Relaxed surfaces of YPd3Ba2 (P-4m2)

Miller indices refer to the conventional cell with roughly a = 4.2 Å, c = 9.1 Å. A slab's termination, or an adsorbate's site, needn't be the most stable one. Unless it was free, the lattice is the bulk crystal's, which may come from another functional.

A (001) slab (4 Ba, 6 Pd and 2 Y atoms), relaxed in r2SCAN:
12
Lattice="4.235 0 0 0 4.235 0 0 0 31.6655" pbc="T T F"
Ba 0 2.118 7.897
Pd 2.118 0 9.127
Y 0 0 11.084
Pd 2.118 2.118 11.063
Pd 0 2.118 13.065
Ba 2.118 0 14.223
Ba 0 2.118 17.442
Pd 2.118 0 18.601
Y 0 0 20.581
Pd 2.118 2.118 20.603
Pd 0 2.118 22.538
Ba 2.118 0 23.768
